Relaxed structures: R-3m PtCoO2(01-12) on Pm-3m HoMg(110)

7 cells of PtCoO2(01-12) on 6 of HoMg(110), with [6-4-21] along [1-10]; the film is strained by +2.1% and −3.0% in the plane and +0.5% along its normal. The learned potential PET-MAD placed the film on the substrate, for up to three pairs of terminations. DFT then relaxed up to 6 Å on each side of the interface, with the rest of the substrate held and the rest of the film rigid, and the same atoms of each slab alone.

The interface (35 Co, 30 Ho, 30 Mg, 70 O and 35 Pt atoms), relaxed in r2SCAN+rVV10:
200
Lattice="0 10.6453 0 -11.291 -5.3226 0 0 0 36" pbc="T T F"
Mg -9.411 -2.671 6.531
Mg -9.411 2.651 6.531
Mg -5.647 2.651 6.531
Mg -1.883 2.651 6.531
Mg -5.647 7.974 6.531
Mg -1.883 7.974 6.531
Ho -7.528 -0.011 6.686
Ho -3.764 -0.011 6.686
Ho -7.528 5.312 6.686
Ho -3.764 5.312 6.686
Ho -0.001 5.312 6.686
Ho -0.001 10.634 6.686
Ho -7.532 -2.663 9.213
Ho -7.532 2.66 9.213
Ho -3.769 2.66 9.213
Ho -0.005 2.66 9.213
Ho -3.769 7.982 9.213
Ho -0.005 7.982 9.213
Mg -9.409 0 9.299
Mg -5.646 0 9.299
Mg -1.882 0 9.299
Mg -9.409 5.323 9.299
Mg -5.646 5.323 9.299
Mg -1.882 5.323 9.299
Mg -9.409 -2.661 11.942
Mg -5.646 -2.661 11.942
Ho -7.527 0 11.942
Ho -3.764 0 11.942
Ho 0 0 11.942
Mg -9.409 2.661 11.942
Mg -5.646 2.661 11.942
Mg -1.882 2.661 11.942
Ho -7.527 5.323 11.942
Ho -3.764 5.323 11.942
Ho 0 5.323 11.942
Mg -1.882 7.984 11.942
Ho -3.769 2.648 14.536
Ho -7.48 -2.652 14.608
Mg -5.556 -0.029 14.562
Mg -1.97 -0.042 14.608
Ho -7.517 2.628 14.575
Ho -0.031 2.593 14.561
Mg -5.713 5.308 14.633
Mg -1.854 5.28 14.612
Ho -3.74 7.941 14.554
Ho -0.017 7.925 14.582
Mg -9.464 -0.063 14.718
Mg -9.387 5.32 14.672
Mg -9.409 -2.725 17.148
Ho -7.296 0.243 17.231
Ho -3.822 5.377 17.235
Mg -5.642 -2.633 17.346
Mg -5.47 2.856 17.269
Ho -0.21 10.304 17.298
Mg -9.446 2.409 17.436
Mg -1.947 2.553 17.419
Mg -2.121 7.88 17.362
Ho -3.888 0.053 17.509
Ho -7.594 5.13 17.537
Ho -0.175 5.126 17.544
O -5.81 1.48 18.664
O -2.458 6.26 18.699
O -4.187 3.866 18.757
O -0.856 8.579 18.77
O -9.045 -2.948 19.021
O -7.481 -0.731 19.052
O -10.622 5.503 19.092
Co -4.035 2.058 19.341
Co -2.41 4.398 19.344
Co -5.701 -0.288 19.42
Pt -7.3 2.802 19.39
Co -0.738 6.746 19.371
Co -7.311 -2.525 19.47
Pt -2.369 -0.945 19.514
Co -10.435 3.666 19.471
Pt -5.641 5.108 19.503
Co -8.9 5.912 19.464
Pt -4.016 7.433 19.459
Pt -10.513 -1.736 19.594
Pt -8.946 0.554 19.572
Pt -0.842 1.382 19.602
O -5.561 -2.051 20.044
O -3.957 0.257 19.963
O -10.375 1.864 20.048
O -2.369 2.613 19.999
O -8.727 4.102 20.048
O -0.721 4.911 19.983
O -7.163 6.33 20.043
O -4.505 2.393 21.332
O -2.884 4.701 21.344
O -7.714 -2.179 21.39
O -6.104 0.115 21.375
O -10.941 3.928 21.417
O -1.269 6.982 21.383
O -9.329 6.202 21.464
Co -5.976 -1.705 21.88
Pt -9.194 -0.956 21.929
Pt -1.133 -0.185 21.941
Co -4.375 0.588 21.858
Pt -7.575 1.329 21.918
Co -10.82 2.115 21.886
Co -2.775 2.884 21.852
Pt -5.967 3.597 21.899
Co -9.191 4.384 21.9
Co -1.154 5.169 21.86
Pt -4.346 5.903 21.913
Co -7.586 6.655 21.896
Pt -2.74 8.178 21.924
Pt -10.812 -3.233 21.972
O -4.24 -1.233 22.414
O -10.691 0.286 22.417
O -2.634 1.055 22.409
O -9.069 2.56 22.422
O -1.028 3.338 22.411
O -7.451 4.837 22.428
O -5.842 7.125 22.423
O -7.996 -3.691 23.716
O -6.386 -1.409 23.709
O -4.772 0.872 23.695
O -11.225 2.39 23.714
O -3.162 3.153 23.7
O -9.611 4.67 23.717
O -1.548 5.433 23.701
Pt -11.1 -4.75 24.241
Pt -9.487 -2.469 24.241
Co -4.646 -0.948 24.242
Pt -7.874 -0.188 24.241
Co -11.098 0.573 24.242
Co -3.033 1.333 24.242
Pt -6.261 2.094 24.241
Co -9.485 2.854 24.242
Co -1.42 3.615 24.242
Pt -4.648 4.375 24.241
Co -7.872 5.135 24.242
Pt -3.035 6.656 24.241
Co -6.259 7.416 24.242
Pt -1.422 8.937 24.241
O -10.976 -1.241 24.774
O -2.911 -0.48 24.774
O -9.363 1.041 24.774
O -1.298 1.801 24.774
O -7.75 3.322 24.774
O -6.137 5.603 24.774
O -4.524 7.884 24.774
O -6.678 -2.931 26.052
O -5.065 -0.65 26.052
O -3.452 1.632 26.052
O -9.904 3.152 26.052
O -1.839 3.913 26.052
O -8.291 5.433 26.052
O -0.226 6.194 26.052
Pt -9.784 -3.983 26.555
Pt -8.171 -1.702 26.555
Co -3.335 -0.178 26.6
Pt -6.558 0.579 26.555
Co -9.787 1.343 26.6
Co -1.722 2.103 26.6
Pt -4.945 2.86 26.555
Co -8.174 3.624 26.6
Co -0.109 4.384 26.6
Pt -3.332 5.141 26.555
Co -6.561 5.905 26.6
Pt -1.719 7.423 26.555
Co -4.948 8.186 26.6
Pt -0.106 9.704 26.555
O -11.275 -2.751 27.109
O -9.662 -0.47 27.109
O -1.597 0.29 27.109
O -8.049 1.811 27.109
O -6.436 4.092 27.109
O -4.823 6.373 27.109
O -3.21 8.655 27.109
O -5.342 -2.173 28.446
O -3.729 0.108 28.446
O -10.181 1.629 28.446
O -2.116 2.389 28.446
O -8.568 3.91 28.446
O -0.503 4.671 28.446
O -6.955 6.191 28.446
Pt -8.468 -3.2 28.869
Pt -6.855 -0.919 28.869
Co -9.989 -0.242 28.914
Co -1.924 0.518 28.914
Pt -5.242 1.362 28.869
Co -8.376 2.039 28.914
Co -0.311 2.799 28.914
Pt -3.629 3.643 28.869
Co -6.763 4.32 28.914
Pt -10.081 5.164 28.869
Pt -2.016 5.924 28.869
Co -5.15 6.601 28.914
Pt -0.403 8.205 28.869
Co -3.537 8.882 28.914
O -9.922 -2.014 29.434
O -8.309 0.267 29.434
O -0.244 1.027 29.434
O -6.696 2.548 29.434
O -5.083 4.829 29.434
O -3.47 7.11 29.434
O -1.857 9.391 29.434

The strained slab of R-3m PtCoO2(01-12) alone (35 Co, 70 O and 35 Pt atoms), relaxed in r2SCAN+rVV10:
140
Lattice="0 10.6453 0 -11.291 -5.3226 0 0 0 24" pbc="T T F"
O -9.063 -2.949 6.793
O -7.45 -0.668 6.794
O -5.837 1.613 6.794
O -4.224 3.894 6.794
O -10.676 5.415 6.794
O -2.611 6.176 6.793
O -0.998 8.457 6.794
Co -7.387 -2.437 7.317
Co -5.774 -0.156 7.317
Co -4.161 2.125 7.317
Co -10.613 3.646 7.317
Co -2.548 4.406 7.317
Co -9 5.927 7.317
Co -0.935 6.688 7.317
Pt -10.525 -1.766 7.358
Pt -2.46 -1.006 7.358
Pt -8.912 0.515 7.358
Pt -0.847 1.275 7.358
Pt -7.299 2.796 7.358
Pt -5.686 5.077 7.358
Pt -4.073 7.358 7.358
O -5.588 -2.023 7.799
O -3.974 0.258 7.799
O -10.427 1.779 7.799
O -2.361 2.539 7.799
O -8.813 4.06 7.799
O -0.748 4.82 7.799
O -7.2 6.341 7.799
O -7.716 -2.209 9.133
O -6.103 0.072 9.132
O -4.49 2.353 9.133
O -10.942 3.874 9.132
O -2.877 4.634 9.133
O -9.329 6.155 9.132
O -1.264 6.915 9.132
Co -5.973 -1.749 9.631
Co -4.361 0.532 9.631
Co -10.812 2.053 9.631
Co -2.748 2.813 9.631
Co -9.2 4.334 9.631
Co -1.135 5.094 9.631
Co -7.586 6.615 9.631
Pt -10.815 -3.273 9.669
Pt -9.202 -0.992 9.669
Pt -1.137 -0.232 9.669
Pt -7.589 1.289 9.669
Pt -5.976 3.57 9.669
Pt -4.363 5.851 9.669
Pt -2.75 8.132 9.669
O -4.235 -1.288 10.18
O -10.687 0.233 10.18
O -2.622 0.993 10.18
O -9.074 2.514 10.18
O -1.009 3.274 10.18
O -7.461 4.795 10.18
O -5.848 7.076 10.18
O -8.001 -3.738 11.471
O -6.388 -1.457 11.471
O -4.775 0.824 11.471
O -11.227 2.345 11.471
O -3.162 3.105 11.471
O -9.614 4.626 11.471
O -1.549 5.386 11.471
Pt -11.103 -4.796 12.001
Pt -9.49 -2.515 12.001
Co -4.649 -0.994 12.001
Pt -7.877 -0.233 12.001
Co -11.101 0.527 12.001
Co -3.036 1.288 12.001
Pt -6.264 2.048 12.001
Co -9.488 2.808 12.001
Co -1.423 3.569 12.001
Pt -4.651 4.329 12.001
Co -7.875 5.089 12.001
Pt -3.038 6.61 12.001
Co -6.262 7.37 12.001
Pt -1.425 8.891 12.001
O -10.979 -1.286 12.533
O -2.914 -0.526 12.533
O -9.366 0.995 12.533
O -1.301 1.755 12.533
O -7.753 3.276 12.533
O -6.14 5.557 12.533
O -4.527 7.838 12.533
O -6.681 -2.977 13.812
O -5.068 -0.696 13.812
O -3.455 1.586 13.812
O -9.907 3.106 13.812
O -1.842 3.867 13.812
O -8.294 5.388 13.812
O -0.229 6.148 13.812
Pt -9.787 -4.029 14.314
Pt -8.174 -1.748 14.314
Pt -6.561 0.533 14.314
Pt -4.948 2.814 14.314
Pt -3.335 5.096 14.314
Pt -1.722 7.377 14.314
Pt -0.109 9.658 14.314
Co -3.338 -0.224 14.359
Co -9.79 1.297 14.359
Co -1.725 2.057 14.359
Co -8.177 3.578 14.359
Co -0.112 4.338 14.359
Co -6.564 5.859 14.359
Co -4.951 8.14 14.359
O -11.278 -2.797 14.869
O -9.665 -0.516 14.869
O -1.601 0.245 14.869
O -8.053 1.765 14.869
O -6.439 4.046 14.869
O -4.827 6.327 14.869
O -3.213 8.609 14.869
O -5.345 -2.219 16.206
O -3.732 0.062 16.206
O -10.184 1.583 16.206
O -2.119 2.344 16.206
O -8.571 3.864 16.206
O -0.506 4.625 16.206
O -6.958 6.145 16.206
Pt -8.471 -3.246 16.628
Pt -6.858 -0.965 16.628
Pt -5.245 1.316 16.628
Pt -3.632 3.597 16.628
Pt -10.084 5.118 16.628
Pt -2.019 5.878 16.628
Pt -0.406 8.159 16.628
Co -9.992 -0.288 16.674
Co -1.927 0.472 16.674
Co -8.379 1.993 16.674
Co -0.314 2.753 16.674
Co -6.766 4.274 16.674
Co -5.153 6.555 16.674
Co -3.54 8.836 16.674
O -9.925 -2.06 17.194
O -8.312 0.221 17.194
O -0.247 0.981 17.194
O -6.699 2.502 17.194
O -5.086 4.783 17.194
O -3.473 7.064 17.194
O -1.86 9.345 17.194
